Relaxed structures: Al0.125Ga0.875P/Al0.5Ga0.5P on GaP(001)

Each layer is strained to the substrate's lattice, and an alloy is one quasirandom cell.

A superlattice of the two layers (Al16Ga32P48), relaxed in r2SCAN:
96
Lattice="7.6863 0 0 0 7.6863 0 0 0 32.7366" pbc="T T T"
Ga 0 3.846 0.678
Ga 3.844 3.846 0.679
Ga 3.843 7.684 0.678
Al 7.684 7.685 0.676
P 5.765 0 2.042
P 1.922 3.845 2.042
P 5.765 3.843 2.043
P 1.92 7.685 2.04
Ga 1.923 1.922 3.404
Al 5.763 1.921 3.404
Ga 1.923 5.765 3.405
Ga 5.764 5.764 3.404
P 0 1.921 4.765
P 3.843 1.923 4.767
P 0 5.765 4.766
P 3.843 5.764 4.767
Ga 0.001 -0.001 6.128
Ga 3.841 -0.001 6.128
Ga 0.001 3.843 6.128
Ga 3.841 3.844 6.128
P 5.764 0 7.488
P 1.922 3.844 7.488
P 5.763 3.843 7.487
P 1.921 7.685 7.489
Ga 1.922 1.923 8.848
Ga 5.764 1.923 8.848
Ga 1.922 5.763 8.848
Ga 5.764 5.763 8.848
P 0 1.921 10.21
P 3.843 1.922 10.209
P 0.001 5.765 10.208
P 3.842 5.765 10.208
Ga 0.001 3.844 11.569
Ga 3.842 3.845 11.568
Al 0 7.685 11.571
Ga 3.842 7.685 11.571
P 1.921 0 12.934
P 5.764 0 12.933
P 1.923 3.843 12.931
P 5.763 3.842 12.93
Ga 1.924 1.924 14.297
Al 5.764 1.923 14.294
Ga 1.924 5.762 14.295
Ga 5.763 5.762 14.293
P 3.846 1.924 15.66
P 7.685 1.922 15.658
P 0 5.766 15.656
P 3.844 5.763 15.657
Al 0.002 -0.001 17.023
Ga 0 3.846 17.02
Ga 3.843 3.846 17.022
Ga 3.844 7.685 17.02
P 5.765 0.001 18.387
P 1.921 3.844 18.388
P 5.765 3.841 18.386
P 1.924 7.685 18.39
Al 1.924 1.923 19.753
Al 5.763 1.922 19.756
Al 1.923 5.763 19.753
Ga 5.761 5.762 19.75
P 0 1.921 21.122
P 3.843 1.923 21.124
P 3.844 5.765 21.122
P 7.685 5.765 21.119
Al -0.001 3.845 22.487
Ga 3.846 3.847 22.492
Al 3.845 7.685 22.492
Al 7.685 7.684 22.49
P 5.765 0 23.858
P 1.922 3.843 23.854
P 5.766 3.843 23.856
P 1.922 7.684 23.856
Al 1.922 1.922 25.221
Ga 5.762 1.924 25.224
Ga 1.923 5.761 25.224
Ga 5.763 5.762 25.223
P 3.843 1.922 26.587
P 7.685 1.923 26.587
P -0.001 5.765 26.586
P 3.844 5.764 26.587
Ga 3.847 3.845 27.949
Al 7.685 0 27.951
Ga 7.684 3.846 27.95
Ga 3.847 7.685 27.95
P 1.922 0.001 29.316
P 1.924 3.843 29.314
P 5.764 3.843 29.318
P 5.765 7.685 29.32
Al 1.923 1.923 30.681
Al 5.763 1.922 30.686
Al 1.923 5.763 30.677
Ga 5.762 5.762 30.684
P 0.001 1.922 32.048
P 0.003 5.765 32.045
P 3.84 5.763 32.048
P 3.842 1.924 32.05
